Relaxed surfaces of V2WO8 (Cm)

Miller indices refer to the conventional cell with roughly a = 19.0 Å, b = 3.7 Å, c = 4.0 Å, beta = 90.2°. A slab's termination, or an adsorbate's site, needn't be the most stable one. Unless it was free, the lattice is the bulk crystal's, which may come from another functional.

A (001) slab (24 O, 6 V and 3 W atoms), relaxed in r2SCAN+rVV10 with the first 14 atoms held:
33
Lattice="3.663 0 0 1.8315 9.4879 0 0 0 26.8375" pbc="T T F"
O 1.832 2.32 11.354
O 1.832 5.912 11.394
O 1.832 9.486 11.407
V 3.663 0.025 12.988
O 3.663 5.913 13.347
O 1.832 0.382 13.369
O 3.663 1.955 13.427
O 1.832 4.042 13.422
O 1.832 7.791 13.401
W 1.832 5.922 13.699
V 1.832 2.318 13.811
O 3.663 0.01 15.444
O 1.832 2.333 15.391
O 1.832 5.925 15.431
O 3.663 0.008 7.332
V 3.663 0.007 8.893
O 3.663 5.848 9.208
O 1.832 7.701 9.233
O 1.832 0.392 9.274
O 3.663 1.965 9.32
O 1.832 4.013 9.276
W 1.832 5.886 9.69
V 1.832 2.291 9.787
V 3.663 0.04 17.038
O 1.832 0.401 17.477
O 3.663 6.01 17.477
O 3.663 1.929 17.626
O 1.832 4.059 17.595
O 1.832 7.886 17.58
W 1.832 5.93 17.909
V 1.832 2.32 18.037
O 1.832 2.321 19.594
O 1.832 5.953 19.589

A (010) slab (48 O, 12 V and 6 W atoms), relaxed in r2SCAN+rVV10 with the first 22 atoms held:
66
Lattice="4.037 0 0 -0.0582 18.9756 0 0 0 23.8976" pbc="T T F"
V 0 0 11.033
O 2.457 0.022 11.033
O 0.408 1.723 11.033
W 0.701 3.593 11.033
O 2.432 3.595 11.033
O 0.418 5.472 11.033
V 0.801 7.197 11.033
O 2.382 7.187 11.033
O 0.353 9.132 11.033
O 0.32 13.088 11.033
O 0.388 17.047 11.033
O 0.349 3.601 12.865
O 0.417 7.559 12.865
V -0.029 9.488 12.865
O 2.427 9.51 12.865
O 0.379 11.211 12.865
W 0.672 13.081 12.865
O 2.403 13.083 12.865
O 0.389 14.96 12.865
V 0.772 16.685 12.865
O 2.353 16.675 12.865
O 0.324 18.62 12.865
O 0.388 1.865 6.766
O 0.32 5.336 6.78
O 2.398 3.615 7.223
W 0.649 3.601 7.321
O 0.34 8.822 7.31
O 0.424 13.088 7.256
O 0.346 17.356 7.308
O 2.499 0.18 7.374
O 2.275 7.016 7.364
V 0.057 0.053 7.517
V 0.681 7.145 7.517
W 0.634 13.079 8.944
O 0.387 3.592 9.074
O 2.442 9.389 9.134
V -0.008 9.461 9.126
O 0.339 11.13 9.089
O 2.388 13.078 9.122
O 0.386 15.041 9.092
V 0.721 16.711 9.122
O 2.307 16.79 9.117
O 0.369 7.344 9.223
O 0.341 18.838 9.218
O 0.37 9.35 14.68
O 0.34 16.832 14.674
O 0.368 1.642 14.809
O 2.417 3.59 14.776
O 0.415 5.553 14.805
V 0.75 7.223 14.776
O 2.336 7.302 14.78
O 0.358 13.08 14.824
V -0.037 18.949 14.772
O 2.413 18.877 14.763
W 0.664 3.591 14.953
V 0.028 9.541 16.38
V 0.652 16.633 16.381
O 2.47 9.668 16.524
O 2.246 16.504 16.534
O 0.453 3.601 16.642
O 0.375 7.868 16.589
W 0.62 13.088 16.576
O 0.311 18.31 16.588
O 2.369 13.102 16.675
O 0.359 11.353 17.131
O 0.291 14.824 17.118

A (001) slab (24 O, 6 V and 3 W atoms), relaxed in r2SCAN+rVV10 with the first 11 atoms held:
33
Lattice="3.663 0 0 1.8315 9.4879 0 0 0 25.2703" pbc="T T F"
V 3.663 0.012 11.407
O 1.832 0.369 11.788
O 3.663 1.942 11.847
O 1.832 4.029 11.841
O 3.663 5.901 11.767
O 1.832 7.778 11.82
W 1.832 5.909 12.118
V 1.832 2.306 12.23
O 1.832 2.32 13.811
O 1.832 5.912 13.85
O 1.832 9.486 13.863
O 3.663 1.96 7.528
O 1.832 4.081 7.546
O 3.663 5.968 7.478
O 1.831 7.819 7.458
O 1.832 0.38 7.618
V 3.663 0.002 7.934
V 1.831 2.309 8.039
W 1.832 5.9 7.968
O 1.831 2.368 9.613
O 1.832 5.938 9.674
O 1.832 9.45 9.662
V 3.664 0.122 15.485
O 1.832 0.452 15.775
O 3.663 5.866 15.875
O 1.831 7.788 15.938
O 1.832 3.938 16.047
O 3.663 1.943 16.102
W 1.832 5.77 16.308
V 1.832 2.23 16.544
O 1.831 8.608 17.129
O 1.832 5.868 17.981
O 1.832 2.198 18.099

A (001) slab (24 O, 6 V and 3 W atoms), relaxed in r2SCAN+rVV10 with the first 11 atoms held:
33
Lattice="3.663 0 0 1.8315 9.4879 0 0 0 25.2703" pbc="T T F"
V 3.663 0.012 11.407
O 1.832 0.369 11.788
O 3.663 1.942 11.847
O 1.832 4.029 11.841
O 3.663 5.901 11.767
O 1.832 7.778 11.82
W 1.832 5.909 12.118
V 1.832 2.306 12.23
O 1.832 2.32 13.811
O 1.832 5.912 13.85
O 1.832 9.486 13.863
O 3.663 1.956 7.539
O 1.831 4.075 7.537
O 3.663 5.959 7.465
O 1.831 7.819 7.452
O 1.832 0.38 7.615
V 0 -0.001 7.938
V 1.832 2.32 8.036
W 1.832 5.903 7.958
O 1.832 2.374 9.611
O 1.832 5.941 9.664
O 1.832 9.448 9.659
V 0.079 0.175 15.463
O 1.855 0.565 15.838
O 3.867 5.845 15.851
O 2.503 7.733 15.92
O 3.709 1.996 16.039
O 2.062 4.011 15.953
W 1.971 5.832 16.312
V 1.859 2.346 16.497
O 5.021 8.325 16.556
O 1.969 5.871 17.993
O 1.862 2.354 18.057

A (100) slab (32 O, 8 V and 4 W atoms), relaxed in r2SCAN+rVV10 with the first 22 atoms held:
44
Lattice="5.4512 0 0 0.5283 5.4255 0 0 0 33.7156" pbc="T T F"
O 4.501 1.611 13.109
O 2.04 4.324 13.109
O 0.237 0.215 14.986
O 3.01 0.258 14.981
W 4.718 1.808 14.979
O 3.227 2.928 14.986
O 0.549 2.971 14.981
W 2.256 4.52 14.979
O 4.508 1.618 16.858
O 2.047 4.33 16.858
O 2.973 0.225 18.573
V 4.792 1.875 18.583
O 0.512 2.937 18.573
V 2.331 4.588 18.583
O 0.287 0.26 18.945
O 3.277 2.973 18.945
O 4.461 1.574 20.517
O 1.999 4.287 20.517
O 1.776 1.612 20.896
V 2.947 2.674 20.874
O 4.766 4.324 20.896
V 5.937 5.387 20.874
O 3.723 3.378 7.668
O 5.892 5.346 7.728
O 1.81 1.642 8.629
V 0.537 0.487 9.041
V 3.099 2.812 8.984
O 4.517 1.652 9.482
O 2.082 4.336 9.482
O 0.109 0.099 10.956
O 3.323 3.015 11.006
O 2.904 0.399 11.396
V 4.174 1.35 11.391
O 0.678 2.852 11.396
V 1.749 4.023 11.391
O 0.213 0.193 22.593
O 3.334 3.025 22.588
W 3.341 3.032 24.348
O 4.305 1.493 24.64
O 1.74 1.579 24.576
O 1.903 4.14 24.64
W 0.424 0.385 24.73
O 4.603 4.176 24.698
O 0.297 0.27 26.422
